Relaxed structures from a DFT study of O at the coincidence interface of Cu(111) with N-terminated TiN(111)

They can include metastable forms and reference structures, such as a clean host or a free molecule. Learned potentials proposed many of the starting structures, and made any amorphous part.

A periodic cell (Cu84N36OTi27), relaxed in r2SCAN with the first 30 atoms held:
148
Lattice="7.5849 4.3791 0 -7.5849 4.3791 0 0 0 22.9093" pbc="T T T"
Ti -0.851 1.461 18.439
Ti -3.37 2.925 18.439
Ti 1.687 2.925 18.439
Ti -5.907 4.39 18.439
Ti -0.851 4.391 18.439
Ti 4.206 4.391 18.439
Ti -3.379 5.839 18.439
Ti 1.677 5.84 18.439
Ti -0.841 7.304 18.439
N -5.062 2.926 19.383
N -0.005 2.925 19.383
N 5.052 2.926 19.383
N -0.005 0.006 19.515
N -2.533 1.466 19.525
N 2.523 1.466 19.525
N -2.533 4.385 19.515
N 2.523 4.385 19.515
N -0.005 5.845 19.525
Cu -1.255 0.756 21.129
Cu -2.557 2.927 21.129
Cu 2.499 2.927 21.129
Cu -6.315 5.093 21.129
Cu -3.784 5.135 21.129
Cu -1.259 5.093 21.129
Cu 1.273 5.135 21.129
Cu 3.798 5.093 21.129
Cu -0.029 7.306 21.129
Cu -5.062 2.926 21.278
Cu -0.005 2.925 21.278
Cu 5.052 2.926 21.278
Cu -0.004 0.004 0.258
Cu -1.282 2.194 0.305
Cu 1.265 2.184 0.304
Cu 3.775 2.195 0.305
Cu -5.054 4.396 0.304
Cu -2.533 4.384 0.259
Cu 0.002 4.396 0.304
Cu 2.524 4.384 0.261
Cu 5.059 4.395 0.304
Cu -1.263 6.563 0.304
Cu 1.246 6.574 0.304
Cu 3.794 6.562 0.305
Cu -0.005 1.46 2.343
Cu -6.327 3.657 2.343
Cu -3.792 3.656 2.343
Cu -1.271 3.657 2.344
Cu 1.264 3.654 2.343
Cu 3.786 3.658 2.345
Cu 6.322 3.656 2.342
Cu -2.532 5.838 2.345
Cu 2.523 5.84 2.344
Cu -2.534 1.465 2.357
Cu 2.525 1.466 2.358
Cu -0.003 5.844 2.357
Cu -1.267 0.738 4.395
Cu 1.266 0.737 4.396
Cu -5.057 2.927 4.396
Cu -2.533 2.927 4.398
Cu 0 2.924 4.396
Cu 2.532 2.928 4.397
Cu 5.059 2.927 4.396
Cu -3.789 5.119 4.397
Cu -1.263 5.111 4.399
Cu 1.264 5.111 4.397
Cu 3.788 5.117 4.399
Cu 0.001 7.302 4.395
Cu 0.001 0.006 6.425
Cu -1.282 2.204 6.445
Cu 1.283 2.201 6.445
Cu -5.04 4.399 6.446
Cu -2.527 4.385 6.444
Cu 2.529 4.385 6.447
Cu 5.044 4.399 6.445
Cu -1.259 6.555 6.447
Cu 1.26 6.556 6.443
Cu -3.796 2.195 6.456
Cu 3.795 2.199 6.456
Cu 0.004 4.383 6.456
Cu -0.006 1.55 8.418
Cu -6.247 3.615 8.419
Cu 6.252 3.61 8.421
Cu -3.775 3.661 8.514
Cu -1.276 3.669 8.515
Cu 1.285 3.655 8.517
Cu 3.783 3.672 8.517
Cu -2.532 5.828 8.515
Cu 2.52 5.827 8.517
Cu -2.55 1.48 8.559
Cu 2.551 1.478 8.557
Cu 0.001 5.819 8.559
O 0.004 0.011 9.73
Cu -5.045 2.923 10.486
Cu -0.005 2.934 10.486
Cu 5.05 2.915 10.487
Cu -2.532 2.956 10.613
Cu 2.584 2.959 10.613
Cu -3.761 5.102 10.612
Cu -1.288 5.096 10.615
Cu 1.263 5.051 10.614
Cu 3.737 5.146 10.615
Cu 1.403 0.848 10.787
Cu 6.155 5.174 10.786
Cu 0.031 7.133 10.785
N -2.531 4.383 12.249
N 2.527 4.384 12.246
N 2.523 1.47 12.269
N 0.004 5.843 12.268
N 5.051 5.837 12.268
N -0.003 0.004 12.399
N 0.001 2.914 12.391
N 5.061 2.932 12.391
N 2.515 7.305 12.391
Ti -1.695 2.927 13.342
Ti 3.365 2.926 13.334
Ti -4.211 4.389 13.339
Ti 0.844 4.388 13.335
Ti -1.686 5.837 13.341
Ti 3.37 5.84 13.334
Ti 0.829 1.464 13.387
Ti 5.904 4.378 13.389
Ti 0.843 7.313 13.389
N -0.851 1.471 14.684
N -3.372 2.924 14.657
N 1.687 2.928 14.669
N -5.895 4.384 14.685
N -0.847 4.387 14.656
N 4.204 4.386 14.67
N -3.377 5.842 14.657
N 1.683 5.837 14.669
N -0.849 7.296 14.685
Ti -0.004 0.005 15.912
Ti -2.534 1.469 15.895
Ti 2.53 1.465 15.895
Ti -5.052 2.918 15.896
Ti -0.004 2.934 15.895
Ti 5.045 2.92 15.896
Ti -2.532 4.384 15.884
Ti 2.524 4.385 15.896
Ti -0.007 5.839 15.896
N 0.841 1.465 17.122
N -1.692 2.925 17.12
N 3.365 2.923 17.122
N -4.217 4.387 17.119
N 0.839 4.387 17.123
N 5.894 4.386 17.122
N -1.689 5.843 17.12
N 3.369 5.843 17.123
N 0.838 7.302 17.122

A periodic cell (Cu83N36OTi27), relaxed in r2SCAN with the first 30 atoms held:
147
Lattice="7.5849 4.3791 0 -7.5849 4.3791 0 0 0 22.9093" pbc="T T T"
Ti -0.851 1.461 18.439
Ti -3.37 2.925 18.439
Ti 1.687 2.925 18.439
Ti -5.907 4.39 18.439
Ti -0.851 4.391 18.439
Ti 4.206 4.391 18.439
Ti -3.379 5.839 18.439
Ti 1.677 5.84 18.439
Ti -0.841 7.304 18.439
N -5.062 2.926 19.383
N -0.005 2.925 19.383
N 5.052 2.926 19.383
N -0.005 0.006 19.515
N -2.533 1.466 19.525
N 2.523 1.466 19.525
N -2.533 4.385 19.515
N 2.523 4.385 19.515
N -0.005 5.845 19.525
Cu -1.255 0.756 21.129
Cu -2.557 2.927 21.129
Cu 2.499 2.927 21.129
Cu -6.315 5.093 21.129
Cu -3.784 5.135 21.129
Cu -1.259 5.093 21.129
Cu 1.273 5.135 21.129
Cu 3.798 5.093 21.129
Cu -0.029 7.306 21.129
Cu -5.062 2.926 21.278
Cu -0.005 2.925 21.278
Cu 5.052 2.926 21.278
Cu -0.006 0.006 0.273
Cu -1.283 2.195 0.319
Cu 1.265 2.184 0.319
Cu 3.773 2.195 0.317
Cu -5.056 4.395 0.317
Cu -2.534 4.384 0.273
Cu 0 4.397 0.319
Cu 2.523 4.384 0.273
Cu 5.058 4.397 0.317
Cu -1.265 6.563 0.317
Cu 1.247 6.574 0.318
Cu 3.792 6.564 0.317
Cu -2.536 1.466 2.387
Cu -0.007 1.462 2.372
Cu 2.524 1.465 2.386
Cu -6.328 3.659 2.371
Cu -3.793 3.657 2.37
Cu -1.272 3.658 2.372
Cu 1.263 3.657 2.37
Cu 3.785 3.657 2.37
Cu 6.319 3.657 2.37
Cu -2.534 5.842 2.37
Cu -0.006 5.847 2.386
Cu 2.521 5.841 2.371
Cu -1.265 0.74 4.437
Cu 1.262 0.74 4.439
Cu -5.058 2.929 4.434
Cu -2.529 2.928 4.438
Cu -0.001 2.929 4.441
Cu 2.526 2.927 4.436
Cu 5.056 2.928 4.435
Cu -3.789 5.116 4.44
Cu -1.265 5.117 4.437
Cu 1.261 5.118 4.438
Cu 3.786 5.115 4.442
Cu -0.002 7.314 4.441
Cu -0.001 0.019 6.502
Cu -3.794 2.194 6.497
Cu -1.271 2.197 6.513
Cu 1.268 2.196 6.513
Cu 3.79 2.196 6.497
Cu -5.053 4.392 6.496
Cu -2.521 4.385 6.501
Cu 0 4.396 6.512
Cu 2.519 4.383 6.502
Cu 5.054 4.39 6.499
Cu -1.263 6.578 6.498
Cu 1.258 6.581 6.497
Cu -0.008 1.416 8.584
Cu -3.776 3.645 8.553
Cu -6.318 3.679 8.553
Cu -1.307 3.692 8.582
Cu 1.31 3.678 8.582
Cu 3.779 3.655 8.556
Cu 6.323 3.669 8.555
Cu -5.032 5.832 8.592
Cu -2.523 5.841 8.555
Cu 2.506 5.839 8.553
Cu 5.027 5.832 8.593
Cu -0.002 5.879 8.592
O -0.004 2.929 9.811
Cu -5.057 2.926 10.496
Cu 5.054 2.926 10.499
Cu -3.806 5.096 10.637
Cu 3.78 5.135 10.639
Cu 0.02 7.308 10.638
Cu 1.261 0.753 10.68
Cu -2.512 2.92 10.681
Cu 2.559 2.922 10.684
Cu -1.28 5.148 10.684
Cu 1.247 5.107 10.681
Cu 6.298 5.088 10.685
N -0.003 0.01 12.24
N -2.521 1.47 12.246
N 2.516 1.47 12.246
N -2.525 4.383 12.24
N 2.523 4.38 12.239
N -0.002 5.832 12.246
N -5.059 2.925 12.388
N -0.002 2.924 12.442
N 5.055 2.924 12.397
Ti 0.832 1.476 13.32
Ti -1.672 2.927 13.32
Ti 3.366 2.925 13.343
Ti -4.212 4.392 13.329
Ti 0.835 4.371 13.319
Ti 5.899 4.386 13.345
Ti -1.687 5.841 13.345
Ti 3.374 5.838 13.329
Ti 0.833 7.302 13.329
N -0.848 1.461 14.665
N -3.373 2.925 14.657
N 1.687 2.924 14.666
N -5.903 4.385 14.657
N -0.848 4.387 14.666
N 4.209 4.387 14.652
N -3.376 5.842 14.652
N 1.682 5.843 14.657
N -0.843 7.304 14.652
Ti -2.536 1.464 15.886
Ti 2.528 1.46 15.887
Ti -5.06 2.925 15.891
Ti -0.004 2.925 15.896
Ti 5.053 2.924 15.888
Ti -2.538 4.386 15.886
Ti 2.529 4.39 15.885
Ti 7.582 4.379 15.886
Ti -0.002 5.849 15.886
N 0.84 1.464 17.116
N -1.691 2.925 17.116
N 3.364 2.925 17.115
N -4.217 4.385 17.117
N 0.84 4.387 17.115
N 5.896 4.388 17.116
N -1.687 5.842 17.116
N 3.368 5.844 17.117
N 0.838 7.304 17.116

A periodic cell (Cu84N36OTi27), relaxed in r2SCAN with the first 30 atoms held:
148
Lattice="7.5849 4.3791 0 -7.5849 4.3791 0 0 0 22.9093" pbc="T T T"
Ti -0.851 1.461 18.439
Ti -3.37 2.925 18.439
Ti 1.687 2.925 18.439
Ti -5.907 4.39 18.439
Ti -0.851 4.391 18.439
Ti 4.206 4.391 18.439
Ti -3.379 5.839 18.439
Ti 1.677 5.84 18.439
Ti -0.841 7.304 18.439
N -5.062 2.926 19.383
N -0.005 2.925 19.383
N 5.052 2.926 19.383
N -0.005 0.006 19.515
N -2.533 1.466 19.525
N 2.523 1.466 19.525
N -2.533 4.385 19.515
N 2.523 4.385 19.515
N -0.005 5.845 19.525
Cu -1.255 0.756 21.129
Cu -2.557 2.927 21.129
Cu 2.499 2.927 21.129
Cu -6.315 5.093 21.129
Cu -3.784 5.135 21.129
Cu -1.259 5.093 21.129
Cu 1.273 5.135 21.129
Cu 3.798 5.093 21.129
Cu -0.029 7.306 21.129
Cu -5.062 2.926 21.278
Cu -0.005 2.925 21.278
Cu 5.052 2.926 21.278
Cu 0.02 0.052 0.257
Cu -3.765 2.233 0.303
Cu -1.256 2.244 0.307
Cu 1.293 2.231 0.303
Cu 3.798 2.243 0.307
Cu -5.03 4.444 0.297
Cu -2.507 4.433 0.258
Cu 0.028 4.444 0.296
Cu 2.55 4.432 0.257
Cu 5.085 4.444 0.297
Cu -1.237 6.612 0.303
Cu 1.273 6.622 0.307
Cu 0.047 1.555 2.34
Cu -6.276 3.753 2.339
Cu -3.739 3.756 2.338
Cu -1.218 3.756 2.339
Cu 1.318 3.752 2.336
Cu 3.838 3.755 2.341
Cu 6.372 3.753 2.341
Cu -2.482 5.94 2.342
Cu 2.577 5.937 2.341
Cu -2.48 1.562 2.354
Cu 2.575 1.56 2.356
Cu 0.048 5.94 2.351
Cu -1.186 0.879 4.392
Cu 1.34 0.876 4.394
Cu -4.977 3.071 4.385
Cu -2.448 3.073 4.395
Cu 0.079 3.067 4.385
Cu 2.606 3.069 4.395
Cu 5.131 3.074 4.398
Cu -3.715 5.265 4.393
Cu -1.188 5.263 4.386
Cu 1.344 5.259 4.385
Cu 3.871 5.262 4.392
Cu 0.076 7.446 4.392
Cu 0.097 0.188 6.434
Cu -3.683 2.389 6.445
Cu -1.155 2.379 6.444
Cu 1.371 2.359 6.44
Cu -4.945 4.584 6.433
Cu -2.425 4.591 6.428
Cu 0.102 4.582 6.421
Cu 2.639 4.583 6.43
Cu 5.162 4.589 6.446
Cu -1.173 6.771 6.444
Cu 1.377 6.768 6.438
Cu 3.892 2.393 6.463
Cu 1.422 3.8 8.394
Cu -1.177 3.876 8.438
Cu -2.384 1.723 8.538
Cu 0.11 1.654 8.516
Cu -6.182 3.92 8.467
Cu -3.652 3.918 8.474
Cu 3.923 3.925 8.499
Cu 6.428 3.896 8.499
Cu -2.415 6.074 8.53
Cu 2.678 6.097 8.51
Cu 0.102 6.156 8.458
Cu 2.679 1.707 8.559
O 0.668 4.852 9.87
Cu -4.866 3.33 10.43
Cu 0.068 3.081 10.491
Cu 5.172 3.216 10.498
Cu 3.996 5.471 10.547
Cu 0.143 7.742 10.524
Cu 1.445 1.084 10.589
Cu -2.38 3.313 10.552
Cu 2.693 3.311 10.57
Cu -1.141 5.511 10.6
Cu -1.17 1.018 10.669
Cu -3.659 5.451 10.689
Cu 1.637 5.81 11.24
N 2.515 4.319 12.324
N -2.545 4.356 12.288
N -5.081 5.812 12.294
N 5.024 5.818 12.286
N 2.502 7.268 12.337
N -0.009 8.732 12.292
N -0.009 2.909 12.392
N -0.062 5.812 12.369
N -2.548 7.279 12.391
Ti 0.826 1.437 13.345
Ti -1.709 2.901 13.327
Ti 3.347 2.894 13.348
Ti -4.239 4.345 13.314
Ti 5.882 4.362 13.319
Ti 0.812 4.35 13.392
Ti -1.709 5.817 13.363
Ti 3.368 5.8 13.371
Ti 0.795 7.287 13.378
N -0.863 1.443 14.666
N -3.388 2.899 14.661
N 1.672 2.899 14.681
N -5.918 4.361 14.666
N -0.867 4.36 14.683
N 4.2 4.364 14.674
N -3.395 5.813 14.668
N 1.67 5.823 14.672
N -0.864 7.29 14.68
Ti -0.016 2.903 15.904
Ti 5.041 2.91 15.902
Ti -2.548 4.363 15.895
Ti 2.511 4.369 15.906
Ti 7.571 4.372 15.901
Ti -5.072 5.821 15.899
Ti -0.011 5.827 15.909
Ti 5.046 5.83 15.896
Ti 2.511 7.285 15.896
N 0.831 1.454 17.125
N -1.698 2.913 17.123
N 3.36 2.912 17.122
N -4.224 4.374 17.122
N 0.832 4.375 17.126
N 5.888 4.375 17.121
N -1.699 5.832 17.123
N 3.362 5.834 17.12
N 0.83 7.294 17.123

A periodic cell (Cu84N36OTi27), relaxed in r2SCAN with the first 30 atoms held:
148
Lattice="7.5849 4.3791 0 -7.5849 4.3791 0 0 0 22.9093" pbc="T T T"
Ti -0.851 1.461 18.439
Ti -3.37 2.925 18.439
Ti 1.687 2.925 18.439
Ti -5.907 4.39 18.439
Ti -0.851 4.391 18.439
Ti 4.206 4.391 18.439
Ti -3.379 5.839 18.439
Ti 1.677 5.84 18.439
Ti -0.841 7.304 18.439
N -5.062 2.926 19.383
N -0.005 2.925 19.383
N 5.052 2.926 19.383
N -0.005 0.006 19.515
N -2.533 1.466 19.525
N 2.523 1.466 19.525
N -2.533 4.385 19.515
N 2.523 4.385 19.515
N -0.005 5.845 19.525
Cu -1.255 0.756 21.129
Cu -2.557 2.927 21.129
Cu 2.499 2.927 21.129
Cu -6.315 5.093 21.129
Cu -3.784 5.135 21.129
Cu -1.259 5.093 21.129
Cu 1.273 5.135 21.129
Cu 3.798 5.093 21.129
Cu -0.029 7.306 21.129
Cu -5.062 2.926 21.278
Cu -0.005 2.925 21.278
Cu 5.052 2.926 21.278
Cu -1.278 2.178 0.306
Cu 1.269 2.167 0.303
Cu -5.049 4.38 0.305
Cu -2.528 4.368 0.26
Cu 0.006 4.38 0.306
Cu 2.528 4.367 0.259
Cu 5.063 4.38 0.306
Cu -1.258 6.547 0.305
Cu 3.798 6.545 0.304
Cu -3.805 6.558 0.305
Cu 1.25 6.557 0.304
Cu 0 8.747 0.26
Cu 0.002 1.429 2.346
Cu -3.782 3.622 2.342
Cu -1.263 3.626 2.347
Cu 1.272 3.622 2.343
Cu 3.796 3.624 2.345
Cu -2.523 5.808 2.345
Cu 2.531 5.803 2.343
Cu -1.254 8.006 2.346
Cu 1.267 8.003 2.343
Cu -5.052 5.811 2.355
Cu 0.005 5.811 2.362
Cu 5.061 5.812 2.362
Cu -2.516 2.879 4.403
Cu 0.008 2.881 4.399
Cu 2.542 2.876 4.391
Cu -6.31 5.066 4.393
Cu -3.776 5.066 4.393
Cu -1.251 5.069 4.406
Cu 1.276 5.061 4.401
Cu 3.806 5.062 4.403
Cu 6.334 5.072 4.407
Cu -2.508 7.262 4.396
Cu 0.014 7.259 4.4
Cu 2.543 7.25 4.39
Cu 1.264 2.136 6.433
Cu -5.036 4.319 6.429
Cu 2.547 4.305 6.444
Cu -3.755 6.521 6.431
Cu 1.28 6.492 6.443
Cu 3.812 6.495 6.45
Cu 0.011 8.708 6.449
Cu -1.256 2.136 6.467
Cu -2.505 4.326 6.451
Cu 0.015 4.323 6.464
Cu 5.079 4.328 6.463
Cu -1.235 6.513 6.46
Cu 2.561 1.495 8.406
Cu 1.22 7.901 8.442
Cu -0.011 1.388 8.526
Cu -3.698 3.521 8.464
Cu -1.245 3.59 8.539
Cu 1.283 3.571 8.52
Cu 3.826 3.579 8.526
Cu 2.552 5.714 8.491
Cu -2.478 5.765 8.512
Cu -1.235 7.954 8.528
Cu 0.038 5.747 8.559
Cu 5.072 5.744 8.565
O -5.086 4.424 9.714
Cu 0.015 2.852 10.497
Cu 2.577 7.013 10.513
Cu -2.49 7.205 10.495
Cu -2.453 2.764 10.63
Cu 2.581 2.759 10.616
Cu 1.318 4.943 10.614
Cu -1.153 5.044 10.636
Cu 3.802 4.962 10.639
Cu 6.279 4.98 10.624
Cu 0.038 7.172 10.622
Cu -3.525 4.984 10.729
Cu 1.075 0.703 10.82
N -2.52 1.468 12.271
N 2.522 1.487 12.293
N -2.526 4.382 12.297
N 2.516 4.39 12.278
N 7.558 4.393 12.294
N -0.001 5.854 12.269
N -5.06 2.944 12.402
N -0.004 2.935 12.401
N 5.055 2.937 12.398
Ti -1.692 2.932 13.349
Ti 3.361 2.934 13.338
Ti 0.844 4.401 13.342
Ti -1.685 5.853 13.34
Ti 3.371 5.856 13.314
Ti 0.834 7.314 13.344
Ti 0.844 1.484 13.375
Ti -4.225 4.405 13.367
Ti 5.9 4.398 13.366
N -0.849 1.473 14.675
N -3.375 2.93 14.67
N 1.682 2.936 14.674
N -5.907 4.393 14.671
N -0.85 4.395 14.669
N 4.202 4.397 14.668
N -3.376 5.853 14.671
N 1.68 5.851 14.666
N -0.845 7.309 14.67
Ti -0.001 0.011 15.899
Ti -2.536 1.473 15.896
Ti 2.523 1.472 15.9
Ti -5.061 2.93 15.894
Ti -0.009 2.932 15.901
Ti 5.051 2.93 15.896
Ti -2.533 4.393 15.897
Ti 2.524 4.391 15.893
Ti -0.009 5.851 15.894
N 0.839 1.469 17.123
N -1.693 2.929 17.122
N 3.365 2.93 17.121
N -4.218 4.389 17.121
N 0.839 4.392 17.12
N 5.894 4.391 17.12
N -1.689 5.848 17.121
N 3.366 5.847 17.121
N 0.837 7.307 17.121

A periodic cell (Cu83N36OTi27), relaxed in r2SCAN with the first 30 atoms held:
147
Lattice="7.5849 4.3791 0 -7.5849 4.3791 0 0 0 22.9093" pbc="T T T"
Ti -0.851 1.461 18.439
Ti -3.37 2.925 18.439
Ti 1.687 2.925 18.439
Ti -5.907 4.39 18.439
Ti -0.851 4.391 18.439
Ti 4.206 4.391 18.439
Ti -3.379 5.839 18.439
Ti 1.677 5.84 18.439
Ti -0.841 7.304 18.439
N -5.062 2.926 19.383
N -0.005 2.925 19.383
N 5.052 2.926 19.383
N -0.005 0.006 19.515
N -2.533 1.466 19.525
N 2.523 1.466 19.525
N -2.533 4.385 19.515
N 2.523 4.385 19.515
N -0.005 5.845 19.525
Cu -1.255 0.756 21.129
Cu -2.557 2.927 21.129
Cu 2.499 2.927 21.129
Cu -6.315 5.093 21.129
Cu -3.784 5.135 21.129
Cu -1.259 5.093 21.129
Cu 1.273 5.135 21.129
Cu 3.798 5.093 21.129
Cu -0.029 7.306 21.129
Cu -5.062 2.926 21.278
Cu -0.005 2.925 21.278
Cu 5.052 2.926 21.278
Cu -0.006 0.005 0.27
Cu -1.283 2.194 0.316
Cu 1.263 2.185 0.319
Cu 3.774 2.193 0.318
Cu -5.058 4.397 0.317
Cu -2.534 4.384 0.27
Cu 0 4.394 0.318
Cu 2.522 4.383 0.275
Cu 5.054 4.394 0.317
Cu -1.264 6.561 0.316
Cu 1.245 6.574 0.318
Cu 3.79 6.561 0.317
Cu -0.008 1.462 2.371
Cu 2.521 1.467 2.386
Cu -6.329 3.66 2.37
Cu -3.795 3.657 2.363
Cu -1.272 3.655 2.37
Cu 1.262 3.655 2.375
Cu 3.782 3.654 2.375
Cu 6.319 3.654 2.362
Cu -2.533 5.839 2.369
Cu -0.005 5.842 2.385
Cu 2.519 5.839 2.374
Cu 5.048 5.843 2.38
Cu 1.259 0.741 4.437
Cu -5.059 2.934 4.434
Cu -2.538 2.926 4.428
Cu -0.003 2.927 4.445
Cu 2.526 2.928 4.449
Cu 5.06 2.923 4.436
Cu -3.795 5.121 4.431
Cu -1.266 5.112 4.434
Cu 1.264 5.116 4.447
Cu 3.791 5.116 4.435
Cu 6.314 5.11 4.428
Cu 0 7.303 4.43
Cu -1.291 2.184 6.475
Cu 1.274 2.202 6.507
Cu 3.787 2.207 6.509
Cu -5.061 4.406 6.501
Cu -2.538 4.389 6.47
Cu 0.011 4.399 6.501
Cu 2.527 4.387 6.502
Cu 5.05 4.384 6.504
Cu 7.581 4.376 6.469
Cu -1.255 6.562 6.501
Cu 1.268 6.571 6.506
Cu 3.784 6.572 6.502
Cu -0.023 1.366 8.539
Cu -3.772 3.667 8.548
Cu -1.337 3.705 8.534
Cu -1.245 8.036 8.548
Cu 2.541 1.483 8.61
Cu -6.303 3.659 8.551
Cu 3.763 3.671 8.559
Cu 2.515 5.815 8.556
Cu 5.044 5.843 8.594
Cu -2.534 5.859 8.555
Cu 0.017 5.86 8.606
O 0.564 3.225 8.696
Cu -5.023 2.939 10.495
Cu 5.087 2.946 10.499
Cu 0.149 3.008 10.506
Cu -3.778 5.106 10.644
Cu 3.823 5.159 10.639
Cu 0.046 7.324 10.641
Cu -1.242 0.738 10.665
Cu 1.303 0.752 10.678
Cu -2.462 2.947 10.66
Cu 2.647 2.947 10.697
Cu -1.247 5.175 10.67
Cu 1.325 5.176 10.698
N 0 0.001 12.247
N -2.526 4.384 12.248
N -2.529 1.466 12.25
N 2.525 1.468 12.269
N 2.532 4.377 12.253
N -0.005 5.842 12.266
N -5.058 2.924 12.39
N -0.01 2.917 12.351
N 5.055 2.921 12.397
Ti 0.845 1.455 13.341
Ti -1.698 2.925 13.342
Ti -4.212 4.388 13.335
Ti 0.846 4.39 13.332
Ti 5.9 4.387 13.333
Ti -1.685 5.839 13.347
Ti 3.374 5.84 13.339
Ti 0.836 7.303 13.343
Ti 3.367 2.923 13.363
N -0.846 1.464 14.654
N -3.373 2.923 14.656
N 1.679 2.924 14.659
N -5.903 4.384 14.658
N -0.845 4.381 14.656
N 4.21 4.386 14.659
N -3.375 5.84 14.662
N 1.681 5.84 14.656
N -0.844 7.304 14.66
Ti -0.006 0.006 15.886
Ti -2.53 1.462 15.886
Ti 2.523 1.464 15.889
Ti -5.06 2.924 15.882
Ti -0.003 2.924 15.885
Ti 5.054 2.924 15.89
Ti -2.533 4.383 15.886
Ti 2.524 4.383 15.887
Ti -0.005 5.84 15.887
N 0.839 1.463 17.116
N -1.691 2.924 17.115
N 3.364 2.924 17.117
N -4.217 4.385 17.117
N 0.84 4.386 17.116
N 5.897 4.387 17.118
N -1.688 5.842 17.117
N 3.368 5.843 17.116
N 0.837 7.303 17.115

A periodic cell (Cu83N36OTi27), relaxed in r2SCAN with the first 30 atoms held:
147
Lattice="7.5849 4.3791 0 -7.5849 4.3791 0 0 0 22.9093" pbc="T T T"
Ti -0.851 1.461 18.439
Ti -3.37 2.925 18.439
Ti 1.687 2.925 18.439
Ti -5.907 4.39 18.439
Ti -0.851 4.391 18.439
Ti 4.206 4.391 18.439
Ti -3.379 5.839 18.439
Ti 1.677 5.84 18.439
Ti -0.841 7.304 18.439
N -5.062 2.926 19.383
N -0.005 2.925 19.383
N 5.052 2.926 19.383
N -0.005 0.006 19.515
N -2.533 1.466 19.525
N 2.523 1.466 19.525
N -2.533 4.385 19.515
N 2.523 4.385 19.515
N -0.005 5.845 19.525
Cu -1.255 0.756 21.129
Cu -2.557 2.927 21.129
Cu 2.499 2.927 21.129
Cu -6.315 5.093 21.129
Cu -3.784 5.135 21.129
Cu -1.259 5.093 21.129
Cu 1.273 5.135 21.129
Cu 3.798 5.093 21.129
Cu -0.029 7.306 21.129
Cu -5.062 2.926 21.278
Cu -0.005 2.925 21.278
Cu 5.052 2.926 21.278
Cu -0.003 0.006 0.269
Cu -1.28 2.196 0.315
Cu 1.267 2.185 0.312
Cu 3.778 2.196 0.313
Cu -5.051 4.397 0.313
Cu -2.53 4.385 0.27
Cu 0.004 4.396 0.314
Cu 2.526 4.386 0.269
Cu 5.061 4.397 0.314
Cu -1.259 6.565 0.313
Cu 1.249 6.574 0.315
Cu 3.796 6.562 0.313
Cu -2.527 1.467 2.379
Cu 0.001 1.463 2.361
Cu 2.531 1.468 2.373
Cu -6.321 3.659 2.359
Cu -3.786 3.657 2.36
Cu -1.265 3.66 2.368
Cu 1.271 3.658 2.361
Cu 3.793 3.661 2.361
Cu 6.328 3.658 2.365
Cu -2.526 5.843 2.361
Cu 0.002 5.848 2.379
Cu 2.53 5.841 2.366
Cu -1.254 0.745 4.427
Cu 1.271 0.741 4.422
Cu -5.047 2.923 4.425
Cu -2.519 2.926 4.43
Cu 0.014 2.929 4.422
Cu 2.538 2.934 4.423
Cu 5.073 2.935 4.428
Cu -3.774 5.117 4.415
Cu -1.248 5.123 4.431
Cu 1.273 5.118 4.426
Cu 3.802 5.118 4.428
Cu 0.012 7.312 4.429
Cu 3.819 2.247 6.446
Cu -5.072 4.353 6.438
Cu 0.003 0.017 6.485
Cu -3.766 2.187 6.498
Cu -1.248 2.195 6.504
Cu 1.264 2.209 6.49
Cu -2.47 4.366 6.457
Cu 0.027 4.394 6.504
Cu 2.534 4.399 6.487
Cu 5.072 4.398 6.496
Cu -1.236 6.575 6.496
Cu 1.271 6.579 6.498
O -4.299 5.413 7.901
Cu -2.509 1.48 8.614
Cu 0.031 1.463 8.553
Cu -3.755 3.626 8.588
Cu 1.307 3.642 8.554
Cu -6.319 3.675 8.557
Cu -1.236 3.667 8.556
Cu 3.803 3.693 8.558
Cu 6.353 3.673 8.558
Cu 2.533 5.836 8.562
Cu -2.486 5.858 8.588
Cu 0.014 5.855 8.609
Cu -5.041 2.924 10.512
Cu 0.03 2.926 10.5
Cu 5.082 2.949 10.511
Cu 1.308 0.781 10.601
Cu 2.574 2.911 10.608
Cu -1.226 0.731 10.662
Cu -2.487 2.933 10.664
Cu -3.782 5.109 10.705
Cu 1.281 5.08 10.658
Cu 3.813 5.126 10.665
Cu -1.245 5.154 10.661
Cu 0.068 7.32 10.659
N 2.524 1.465 12.232
N -2.532 1.466 12.264
N -2.524 4.378 12.262
N 2.524 4.388 12.265
N 7.575 4.374 12.264
N -0.004 5.844 12.259
N -5.062 2.924 12.402
N -0.005 2.923 12.394
N 5.052 2.923 12.401
Ti 0.841 1.455 13.327
Ti -1.694 2.924 13.346
Ti 3.357 2.925 13.335
Ti -4.215 4.388 13.348
Ti 0.842 4.387 13.339
Ti 5.898 4.388 13.34
Ti -1.686 5.837 13.342
Ti 3.369 5.84 13.339
Ti 0.832 7.303 13.345
N -0.847 1.462 14.662
N -3.374 2.925 14.663
N 1.683 2.923 14.658
N -5.906 4.387 14.659
N -0.848 4.385 14.664
N 4.207 4.385 14.663
N -3.378 5.842 14.66
N 1.679 5.842 14.664
N -0.847 7.303 14.665
Ti -0.003 0.006 15.889
Ti -2.534 1.465 15.887
Ti 2.523 1.465 15.887
Ti -5.061 2.926 15.89
Ti -0.003 2.923 15.888
Ti 5.05 2.923 15.89
Ti -2.533 4.385 15.891
Ti 2.522 4.384 15.889
Ti -0.005 5.842 15.891
N 0.839 1.464 17.117
N -1.692 2.924 17.117
N 3.364 2.925 17.117
N -4.218 4.386 17.117
N 0.839 4.386 17.117
N 5.895 4.386 17.116
N -1.689 5.844 17.118
N 3.368 5.842 17.117
N 0.836 7.303 17.118
